Relaxed structures: NaSbO3/AgSbO3 on LSAT(001)

Each layer is strained to the substrate's lattice, and an alloy is one ordered cell. In a superlattice, the layers' middles were held while the interfaces relaxed.

A superlattice of the two layers (Ag11Na13O72Sb24), relaxed in r2SCAN:
120
Lattice="5.463 0 0 0 5.463 0 0 0.1024 46.5543" pbc="T T T"
Sb 0.005 0.003 0.011
Sb 2.727 2.734 0.011
O 3.827 1.09 0.274
O 4.368 3.822 0.273
O 0.399 0.011 1.971
Ag 0.004 2.726 1.962
O 2.332 2.743 1.971
Ag 2.728 5.457 1.962
O 4.351 1.633 3.663
O 3.844 4.364 3.663
Sb 0.001 0.013 3.938
Sb 2.73 2.744 3.938
O 1.621 1.124 4.213
O 1.111 3.856 4.213
Ag 2.743 0.025 5.906
O 5.082 0.026 5.906
O 3.113 2.757 5.906
Ag 5.452 2.756 5.906
O 1.106 1.662 7.606
O 1.625 4.394 7.606
Sb 0 0.037 7.875
Sb 2.732 2.769 7.875
O 3.838 1.143 8.143
O 4.357 3.875 8.143
O 0.379 0.047 9.843
Ag 2.721 0.047 9.843
Ag 0.01 2.778 9.843
O 2.353 2.778 9.843
O 4.357 1.681 11.544
O 3.838 4.413 11.544
Sb 0 0.056 11.812
Sb 2.732 2.787 11.812
O 1.625 1.162 12.08
O 1.106 3.894 12.08
Ag 2.742 0.065 13.78
O 5.084 0.065 13.78
O 3.11 2.797 13.78
Ag 5.453 2.797 13.78
O 1.107 1.699 15.483
O 1.62 4.429 15.47
Sb 0 0.076 15.749
Sb 2.73 2.808 15.746
O 3.841 1.187 16.026
O 4.351 3.917 16.015
O 0.388 0.061 17.716
Ag 2.726 0.086 17.723
Ag 0.008 2.826 17.719
O 2.339 2.833 17.713
O 4.344 1.708 19.38
O 3.833 4.46 19.443
Sb 0.005 0.1 19.682
Sb 2.73 2.823 19.673
O 1.614 1.218 19.971
O 1.159 3.984 20.006
Na 2.743 0.093 21.618
O 5.032 0.099 21.626
O 3.146 2.813 21.624
Ag 5.461 2.837 21.636
O 1.144 1.693 23.264
O 1.638 4.458 23.279
Sb 0.008 0.087 23.562
Sb 2.738 2.829 23.571
O 3.868 1.237 23.889
O 4.325 3.982 23.926
O 0.467 0.223 25.485
Na 5.43 2.632 25.49
O 2.264 2.942 25.487
Na 2.766 5.373 25.481
O 3.856 1.232 27.06
O 4.341 3.962 27.061
Sb 5.462 0.1 27.401
Sb 2.734 2.831 27.403
O 1.126 1.697 27.744
O 1.608 4.429 27.741
Na 2.692 0.298 29.315
O 3.212 2.71 29.318
Na 0.04 3.03 29.316
O 4.984 5.441 29.317
O 1.126 1.699 30.887
O 1.606 4.43 30.887
Sb 0 0.102 31.232
Sb 2.732 2.834 31.232
O 3.857 1.237 31.576
O 4.337 3.969 31.576
O 0.48 0.225 33.147
Na 5.423 2.636 33.147
O 2.251 2.957 33.147
Na 2.771 5.367 33.147
O 3.857 1.237 34.718
O 4.337 3.969 34.718
Sb 0 0.102 35.062
Sb 2.732 2.834 35.062
O 1.126 1.699 35.407
O 1.606 4.43 35.407
Na 2.692 0.3 36.978
O 3.212 2.711 36.978
Na 0.04 3.032 36.978
O 4.983 5.443 36.978
O 1.126 1.7 38.549
O 1.606 4.431 38.549
Sb 0 0.103 38.893
Sb 2.732 2.835 38.893
O 3.857 1.238 39.237
O 4.338 3.969 39.237
O 0.477 0.227 40.808
Na 5.424 2.638 40.81
O 2.254 2.958 40.808
Na 2.77 5.37 40.81
O 3.855 1.236 42.388
O 4.34 3.968 42.388
Sb 0.002 0.105 42.725
Sb 2.729 2.836 42.725
O 1.121 1.706 43.062
O 1.611 4.438 43.062
Na 2.703 0.296 44.637
O 3.192 2.719 44.642
Na 0.028 3.027 44.637
O 5.003 5.45 44.642
O 1.138 1.683 46.212
O 1.594 4.415 46.213
